Relaxed structures: Pm-3m TlBr(110) on Cm ScAl3N4(010) [wurtzite (11-20)]

5 cells of TlBr(110) on 2 of ScAl3N4(010), with [1-10] along [001]; the film is strained by +2.3% and +0.1% in the plane and −0.8% along its normal. The learned potential PET-MAD placed the film on the substrate, for up to three pairs of terminations. DFT then relaxed up to 6 Å on each side of the interface, with the rest of the substrate held and the rest of the film rigid, and the same atoms of each slab alone.

The interface (72 Al, 35 Br, 96 N, 24 Sc and 35 Tl atoms), relaxed in r2SCAN+rVV10:
262
Lattice="5.592 0 0 0.0007 20.2223 0 0 0 50.4" pbc="T T F"
Sc 2.716 4.989 6.584
Sc 2.717 15.1 6.584
N 4.553 9.406 6.665
N 4.553 19.517 6.665
N 4.642 4.471 6.868
N 2.779 6.927 6.945
N 4.642 14.582 6.868
N 2.779 17.038 6.945
Al 3.014 0.13 7.034
N 2.857 1.934 6.95
Al 3.014 10.241 7.034
N 2.858 12.045 6.95
Al 4.407 7.66 7.069
Al 4.408 17.771 7.069
Al 4.484 2.709 7.162
Al 4.484 12.82 7.162
N 1.727 4.414 8.279
Sc 0.026 10.06 8.26
N 1.728 14.525 8.279
Sc 0.026 20.172 8.26
Al 1.829 2.548 8.405
Al 5.574 5.096 8.357
N 0.002 7.06 8.413
Al 1.869 7.601 8.401
N 2.005 9.515 8.398
Al 1.83 12.659 8.405
Al 5.574 15.207 8.357
N 0.002 17.171 8.413
Al 1.869 17.712 8.401
N 2.005 19.626 8.398
N 0.006 2.033 8.456
N 0.006 12.145 8.456
Sc 2.772 5.04 9.937
N 4.581 9.48 9.937
Sc 2.773 15.152 9.937
N 4.581 19.592 9.937
Al 2.841 0.035 10.005
N 2.82 2.008 10.009
Al 4.686 2.615 10.046
N 4.776 4.523 10.002
N 2.784 7.117 10.024
Al 4.636 7.603 10.03
Al 2.841 10.146 10.005
N 2.82 12.119 10.009
Al 4.686 12.726 10.046
N 4.776 14.634 10.002
N 2.784 17.228 10.024
Al 4.636 17.714 10.03
Sc 0.001 -0.002 11.59
N 0.002 2.079 11.59
Al 1.863 2.544 11.59
N 1.758 4.414 11.59
Al 0.037 5.108 11.59
N 0.039 7.068 11.59
Al 1.907 7.681 11.59
N 1.998 9.583 11.59
Sc 0.002 10.11 11.59
N 0.003 12.19 11.59
Al 1.863 12.656 11.59
N 1.758 14.525 11.59
Al 0.037 15.219 11.59
N 0.04 17.179 11.59
Al 1.907 17.792 11.59
N 1.998 19.694 11.59
Al 2.833 0.052 13.191
N 2.835 2.012 13.191
Al 4.702 2.625 13.191
N 4.794 4.527 13.191
Sc 2.797 5.054 13.191
N 2.799 7.134 13.191
Al 4.659 7.6 13.191
N 4.554 9.47 13.191
Al 2.833 10.163 13.191
N 2.835 12.123 13.191
Al 4.703 12.736 13.191
N 4.794 14.639 13.191
Sc 2.798 15.165 13.191
N 2.799 17.245 13.191
Al 4.659 17.711 13.191
N 4.555 19.581 13.191
Sc 0.001 -0.002 14.792
N 0.002 2.079 14.792
Al 1.863 2.544 14.792
N 1.758 4.414 14.792
Al 0.037 5.108 14.792
N 0.039 7.068 14.792
Al 1.907 7.681 14.792
N 1.998 9.583 14.792
Sc 0.002 10.11 14.792
N 0.003 12.19 14.792
Al 1.863 12.656 14.792
N 1.758 14.525 14.792
Al 0.037 15.219 14.792
N 0.04 17.179 14.792
Al 1.907 17.792 14.792
N 1.998 19.694 14.792
Al 2.833 0.052 16.393
N 2.835 2.012 16.393
Al 4.702 2.625 16.393
N 4.794 4.527 16.393
Sc 2.797 5.054 16.393
N 2.799 7.134 16.393
Al 4.659 7.6 16.393
N 4.554 9.47 16.393
Al 2.833 10.163 16.393
N 2.835 12.123 16.393
Al 4.703 12.736 16.393
N 4.794 14.639 16.393
Sc 2.798 15.165 16.393
N 2.799 17.245 16.393
Al 4.659 17.711 16.393
N 4.555 19.581 16.393
Sc 0.001 -0.002 17.994
N 0.002 2.079 17.994
Al 1.863 2.544 17.994
N 1.758 4.414 17.994
Al 0.037 5.108 17.994
N 0.039 7.068 17.994
Al 1.907 7.681 17.994
N 1.998 9.583 17.994
Sc 0.002 10.11 17.994
N 0.003 12.19 17.994
Al 1.863 12.656 17.994
N 1.758 14.525 17.994
Al 0.037 15.219 17.994
N 0.04 17.179 17.994
Al 1.907 17.792 17.994
N 1.998 19.694 17.994
N 2.817 17.207 19.548
Al 2.842 0.046 19.592
N 2.831 2.013 19.574
Al 4.694 2.618 19.568
N 4.783 4.524 19.594
Sc 2.787 5.038 19.628
N 2.807 7.116 19.567
Al 4.66 7.617 19.589
Al 2.833 10.155 19.612
N 2.824 12.128 19.581
Al 4.693 12.723 19.569
N 4.788 14.633 19.602
Sc 2.788 15.131 19.638
Al 4.663 17.711 19.57
N 4.574 19.588 19.621
N 4.58 9.496 19.654
N 5.582 2.043 21.122
Al 1.831 2.534 21.128
Al 1.893 7.656 21.128
N 5.567 12.169 21.13
Al 1.824 12.638 21.14
N 0.049 17.166 21.135
Al 1.913 17.759 21.096
Al 0.021 5.093 21.206
N 0.025 7.059 21.165
N 1.977 9.56 21.204
Al 0.028 15.202 21.217
N 2.001 19.659 21.172
N 1.761 4.408 21.274
N 1.771 14.517 21.302
Sc 0.004 20.193 21.272
Sc 5.562 10.09 21.355
N 2.81 1.965 22.714
Al 4.655 2.525 22.728
N 2.808 7.061 22.72
N 2.804 12.076 22.738
Al 4.643 12.677 22.734
N 2.851 17.179 22.679
Al 4.67 17.696 22.741
Al 2.812 0.025 22.804
N 4.751 4.416 22.783
Al 4.637 7.548 22.806
N 4.762 14.587 22.838
Sc 2.783 4.997 22.941
Al 2.773 10.113 22.866
N 4.535 19.551 22.889
N 4.5 9.404 22.993
Sc 2.781 15.126 22.979
Al 1.73 17.905 23.928
Al 1.633 2.533 24.04
Al 1.658 7.735 23.995
Al 1.592 12.674 24.015
N 0.003 11.92 24.084
N 0.155 17.101 24.144
N 0.003 1.834 24.151
N 0.124 6.819 24.161
Al 0.097 5.01 24.283
Al 0.101 15.288 24.336
N 1.884 19.65 24.322
N 1.794 9.495 24.364
N 1.764 4.262 24.585
N 1.698 14.392 24.599
Sc 5.498 20.14 24.602
Sc 5.423 10.072 24.714
Br 4.742 4.156 26.607
Tl 2.07 5.757 26.729
Br 4.635 15.524 26.682
Br 4.734 8.109 27.011
Tl 2.11 1.87 27.065
Tl 1.921 13.866 27.066
Tl 2.001 17.98 27.102
Tl 2.127 9.784 27.166
Br 4.669 11.706 27.164
Br 4.791 19.896 27.205
Br 2.027 3.725 29.593
Tl 4.833 5.985 29.611
Tl 4.805 13.693 29.729
Br 2.028 19.994 29.745
Tl 4.863 9.825 29.817
Br 2.023 16.017 29.794
Tl 4.846 1.808 29.949
Br 2.023 7.731 29.916
Br 2.011 11.849 30.026
Tl 4.824 17.79 29.952
Tl 2.026 1.737 32.581
Br 4.822 3.76 32.581
Tl 2.026 5.782 32.581
Br 4.822 7.804 32.581
Tl 2.026 9.826 32.581
Br 4.822 11.848 32.581
Tl 2.026 13.871 32.581
Br 4.822 15.893 32.581
Tl 2.026 17.915 32.581
Br 4.822 19.937 32.581
Tl 4.822 1.737 35.355
Br 2.026 3.76 35.355
Tl 4.822 5.782 35.355
Br 2.026 7.804 35.355
Tl 4.822 9.826 35.355
Br 2.026 11.848 35.355
Tl 4.822 13.871 35.355
Br 2.026 15.893 35.355
Tl 4.822 17.915 35.355
Br 2.026 19.937 35.355
Tl 2.026 1.737 38.128
Br 4.822 3.76 38.128
Tl 2.026 5.782 38.128
Br 4.822 7.804 38.128
Tl 2.026 9.826 38.128
Br 4.822 11.848 38.128
Tl 2.026 13.871 38.128
Br 4.822 15.893 38.128
Tl 2.026 17.915 38.128
Br 4.822 19.937 38.128
Tl 4.822 1.738 40.988
Br 2.022 3.765 40.982
Tl 4.822 5.783 40.988
Br 2.022 7.81 40.982
Tl 4.822 9.827 40.988
Br 2.022 11.854 40.982
Tl 4.822 13.871 40.988
Br 2.022 15.899 40.982
Tl 4.822 17.916 40.988
Br 2.022 19.943 40.982
Tl 2.033 1.731 43.709
Br 4.813 3.768 43.717
Tl 2.033 5.776 43.709
Br 4.813 7.812 43.717
Tl 2.034 9.82 43.709
Br 4.814 11.857 43.717
Tl 2.034 13.865 43.709
Br 4.814 15.901 43.717
Tl 2.034 17.909 43.709
Br 4.814 19.946 43.717

The strained slab of Pm-3m TlBr(110) alone (35 Br and 35 Tl atoms), relaxed in r2SCAN+rVV10:
70
Lattice="5.592 0 0 0.0007 20.2223 0 0 0 30.24" pbc="T T F"
Br 4.835 3.763 6.821
Tl 2.071 5.782 6.85
Br 4.837 7.811 6.821
Br 4.834 11.855 6.826
Br 4.834 15.893 6.829
Br 4.834 19.939 6.825
Tl 2.042 1.732 6.858
Tl 2.064 9.829 6.863
Tl 2.071 13.867 6.863
Tl 2.057 17.909 6.86
Tl 4.844 1.735 9.508
Br 2.047 3.763 9.501
Tl 4.851 5.78 9.507
Br 2.044 7.806 9.502
Tl 4.847 9.825 9.508
Br 2.046 11.851 9.505
Tl 4.853 13.868 9.512
Br 2.05 15.894 9.505
Tl 4.85 17.913 9.51
Br 2.05 19.94 9.502
Tl 2.051 1.737 12.342
Br 4.847 3.759 12.342
Tl 2.051 5.781 12.342
Br 4.847 7.804 12.342
Tl 2.051 9.826 12.342
Br 4.847 11.848 12.342
Tl 2.051 13.87 12.342
Br 4.847 15.893 12.342
Tl 2.051 17.915 12.342
Br 4.847 19.937 12.342
Tl 4.847 1.737 15.116
Br 2.051 3.759 15.116
Tl 4.847 5.781 15.116
Br 2.051 7.804 15.116
Tl 4.847 9.826 15.116
Br 2.051 11.848 15.116
Tl 4.847 13.87 15.116
Br 2.051 15.893 15.116
Tl 4.847 17.915 15.116
Br 2.051 19.937 15.116
Tl 2.051 1.737 17.89
Br 4.847 3.759 17.89
Tl 2.051 5.781 17.89
Br 4.847 7.804 17.89
Tl 2.051 9.826 17.89
Br 4.847 11.848 17.89
Tl 2.051 13.87 17.89
Br 4.847 15.893 17.89
Tl 2.051 17.915 17.89
Br 4.847 19.937 17.89
Tl 4.847 1.738 20.749
Br 2.047 3.765 20.743
Tl 4.847 5.782 20.749
Br 2.047 7.809 20.743
Tl 4.847 9.827 20.749
Br 2.047 11.854 20.743
Tl 4.847 13.871 20.749
Br 2.047 15.898 20.743
Tl 4.847 17.916 20.749
Br 2.047 19.943 20.743
Tl 2.059 1.731 23.471
Br 4.838 3.768 23.479
Tl 2.059 5.776 23.471
Br 4.838 7.812 23.479
Tl 2.059 9.82 23.471
Br 4.839 11.856 23.479
Tl 2.059 13.864 23.471
Br 4.839 15.901 23.479
Tl 2.059 17.909 23.471
Br 4.839 19.945 23.479
